Relaxed crystal structures

Tl3HgBr5 (I4/mcm), relaxed in HSEsol:
{"group": "I4/mcm", "cell": {"a": 8.424, "c": 16.058}, "sites": [["Tl", "4a", 0, 0, 0.25], ["Tl", "8h", 0.1502, 0.6502, 0], ["Hg", "4b", 0, 0.5, 0.25], ["Br", "4c", 0, 0, 0], ["Br", "16l", 0.17, 0.67, 0.3519]]}

Tl24Hg7SnBr40 (I-4m2), relaxed in HSEsol:
{"group": "I-4m2", "cell": {"a": 11.906, "c": 32.368}, "sites": [["Tl", "8g", 0.2496, 0.2496, 0], ["Tl", "8h", 0.2456, 0.7456, 0.25], ["Tl", "8i", 0.1477, 0, 0.1238], ["Tl", "8i", 0.1507, 0, 0.6244], ["Tl", "8i", 0.3484, 0, 0.3761], ["Tl", "8i", 0.3495, 0, 0.876], ["Hg", "2a", 0, 0, 0], ["Hg", "2b", 0, 0, 0.5], ["Hg", "2c", 0, 0.5, 0.25], ["Hg", "4e", 0, 0, 0.2498], ["Hg", "4f", 0, 0.5, 0.5002], ["Sn", "2d", 0, 0.5, 0.75], ["Br", "8i", 0.1693, 0, 0.4491], ["Br", "8i", 0.1708, 0, 0.8008], ["Br", "8i", 0.1722, 0, 0.2997], ["Br", "8i", 0.1733, 0, 0.9509], ["Br", "8i", 0.3207, 0, 0.1948], ["Br", "8i", 0.3304, 0, 0.5506], ["Br", "8i", 0.33, 0, 0.6992], ["Br", "8i", 0.3319, 0, 0.0518], ["Br", "16j", 0.2485, 0.2509, 0.3765]]}

Tl24PbHg7Br40 (I-4m2), relaxed in HSEsol:
{"group": "I-4m2", "cell": {"a": 11.906, "c": 32.404}, "sites": [["Tl", "8g", 0.2548, 0.2548, 0], ["Tl", "8h", 0.25, 0.75, 0.25], ["Tl", "8i", 0.1505, 0, 0.374], ["Tl", "8i", 0.1517, 0, 0.8739], ["Tl", "8i", 0.3492, 0, 0.6256], ["Tl", "8i", 0.353, 0, 0.127], ["Pb", "2a", 0, 0, 0], ["Hg", "2b", 0, 0, 0.5], ["Hg", "2c", 0, 0.5, 0.25], ["Hg", "2d", 0, 0.5, 0.75], ["Hg", "4e", 0, 0, 0.2499], ["Hg", "4f", 0, 0.5, 0.5005], ["Br", "8i", 0.1679, 0, 0.1983], ["Br", "8i", 0.1698, 0, 0.5508], ["Br", "8i", 0.1698, 0, 0.6995], ["Br", "8i", 0.1828, 0, 0.0558], ["Br", "8i", 0.3265, 0, 0.299], ["Br", "8i", 0.3281, 0, 0.9503], ["Br", "8i", 0.3289, 0, 0.4492], ["Br", "8i", 0.3308, 0, 0.8009], ["Br", "16j", 0.2483, 0.249, 0.3731]]}

Tl24SrHg7Br40 (I-4m2), relaxed in HSEsol:
{"group": "I-4m2", "cell": {"a": 11.898, "c": 32.511}, "sites": [["Tl", "8g", 0.2566, 0.2566, 0], ["Tl", "8h", 0.2499, 0.7499, 0.25], ["Tl", "8i", 0.151, 0, 0.3736], ["Tl", "8i", 0.1519, 0, 0.8735], ["Tl", "8i", 0.349, 0, 0.626], ["Tl", "8i", 0.3528, 0, 0.1278], ["Sr", "2a", 0, 0, 0], ["Hg", "2b", 0, 0, 0.5], ["Hg", "2c", 0, 0.5, 0.25], ["Hg", "2d", 0, 0.5, 0.75], ["Hg", "4e", 0, 0, 0.25], ["Hg", "4f", 0, 0.5, 0.5008], ["Br", "8i", 0.1675, 0, 0.1983], ["Br", "8i", 0.1698, 0, 0.5508], ["Br", "8i", 0.17, 0, 0.6997], ["Br", "8i", 0.1815, 0, 0.057], ["Br", "8i", 0.326, 0, 0.2987], ["Br", "8i", 0.3268, 0, 0.951], ["Br", "8i", 0.3283, 0, 0.4492], ["Br", "8i", 0.331, 0, 0.8008], ["Br", "16j", 0.2476, 0.2488, 0.3722]]}

Tl24CaHg7Br40 (I-4m2), relaxed in HSEsol:
{"group": "I-4m2", "cell": {"a": 11.914, "c": 32.276}, "sites": [["Tl", "8g", 0.254, 0.254, 0], ["Tl", "8h", 0.2498, 0.7498, 0.25], ["Tl", "8i", 0.1509, 0, 0.1259], ["Tl", "8i", 0.1506, 0, 0.6258], ["Tl", "8i", 0.3496, 0, 0.3746], ["Tl", "8i", 0.3513, 0, 0.874], ["Ca", "2a", 0, 0, 0], ["Hg", "2b", 0, 0, 0.5], ["Hg", "2c", 0, 0.5, 0.25], ["Hg", "2d", 0, 0.5, 0.75], ["Hg", "4e", 0, 0, 0.25], ["Hg", "4f", 0, 0.5, 0.0003], ["Br", "8i", 0.1687, 0, 0.8014], ["Br", "8i", 0.1701, 0, 0.3007], ["Br", "8i", 0.1698, 0, 0.4491], ["Br", "8i", 0.1748, 0, 0.9463], ["Br", "8i", 0.3278, 0, 0.7003], ["Br", "8i", 0.3285, 0, 0.0501], ["Br", "8i", 0.3292, 0, 0.5508], ["Br", "8i", 0.3305, 0, 0.1991], ["Br", "16j", 0.2487, 0.2494, 0.626]]}

Tl24Hg7BeBr40 (I-4m2), relaxed in HSEsol:
{"group": "I-4m2", "cell": {"a": 11.98, "c": 31.599}, "sites": [["Tl", "8g", 0.25, 0.25, 0], ["Tl", "8h", 0.255, 0.755, 0.25], ["Tl", "8i", 0.1498, 0, 0.6254], ["Tl", "8i", 0.1541, 0, 0.1277], ["Tl", "8i", 0.3499, 0, 0.8742], ["Tl", "8i", 0.352, 0, 0.3734], ["Hg", "2a", 0, 0, 0], ["Hg", "2b", 0, 0, 0.5], ["Hg", "2c", 0, 0.5, 0.25], ["Hg", "4e", 0, 0, 0.2504], ["Hg", "4f", 0, 0.5, 0.5003], ["Be", "2d", 0, 0.5, 0.75], ["Br", "8i", 0.1665, 0, 0.9471], ["Br", "8i", 0.1676, 0, 0.3023], ["Br", "8i", 0.1692, 0, 0.8009], ["Br", "8i", 0.1703, 0, 0.4487], ["Br", "8i", 0.3283, 0, 0.0506], ["Br", "8i", 0.3309, 0, 0.5517], ["Br", "8i", 0.3312, 0, 0.6983], ["Br", "8i", 0.3546, 0, 0.208], ["Br", "16j", 0.2477, 0.2517, 0.8723]]}

Tl24Hg7CdBr40 (I-4m2), relaxed in HSEsol:
{"group": "I-4m2", "cell": {"a": 11.94, "c": 32.009}, "sites": [["Tl", "8g", 0.2499, 0.2499, 0], ["Tl", "8h", 0.2499, 0.7499, 0.25], ["Tl", "8i", 0.1504, 0, 0.625], ["Tl", "8i", 0.1505, 0, 0.1252], ["Tl", "8i", 0.3498, 0, 0.375], ["Tl", "8i", 0.3495, 0, 0.875], ["Hg", "2a", 0, 0, 0], ["Hg", "2b", 0, 0, 0.5], ["Hg", "2c", 0, 0.5, 0.25], ["Hg", "4e", 0, 0, 0.2501], ["Hg", "4f", 0, 0.5, 0], ["Cd", "2d", 0, 0.5, 0.75], ["Br", "8i", 0.1696, 0, 0.3012], ["Br", "8i", 0.1698, 0, 0.449], ["Br", "8i", 0.1698, 0, 0.801], ["Br", "8i", 0.1698, 0, 0.949], ["Br", "8i", 0.3302, 0, 0.0511], ["Br", "8i", 0.3303, 0, 0.5511], ["Br", "8i", 0.3303, 0, 0.6989], ["Br", "8i", 0.3315, 0, 0.1997], ["Br", "16j", 0.2499, 0.2501, 0.6251]]}

Tl24MgHg7Br40 (I-4m2), relaxed in HSEsol:
{"group": "I-4m2", "cell": {"a": 11.948, "c": 31.94}, "sites": [["Tl", "8g", 0.2495, 0.2495, 0], ["Tl", "8h", 0.2497, 0.7497, 0.25], ["Tl", "8i", 0.1497, 0, 0.1249], ["Tl", "8i", 0.1505, 0, 0.6249], ["Tl", "8i", 0.3484, 0, 0.8761], ["Tl", "8i", 0.3498, 0, 0.375], ["Mg", "2a", 0, 0, 0], ["Hg", "2b", 0, 0, 0.5], ["Hg", "2c", 0, 0.5, 0.25], ["Hg", "2d", 0, 0.5, 0.75], ["Hg", "4e", 0, 0, 0.2499], ["Hg", "4f", 0, 0.5, 0.5003], ["Br", "8i", 0.1627, 0, 0.9517], ["Br", "8i", 0.1695, 0, 0.3013], ["Br", "8i", 0.1694, 0, 0.4488], ["Br", "8i", 0.1702, 0, 0.8009], ["Br", "8i", 0.3301, 0, 0.1989], ["Br", "8i", 0.3305, 0, 0.5509], ["Br", "8i", 0.3309, 0, 0.0516], ["Br", "8i", 0.3309, 0, 0.6985], ["Br", "16j", 0.2494, 0.2495, 0.1241]]}
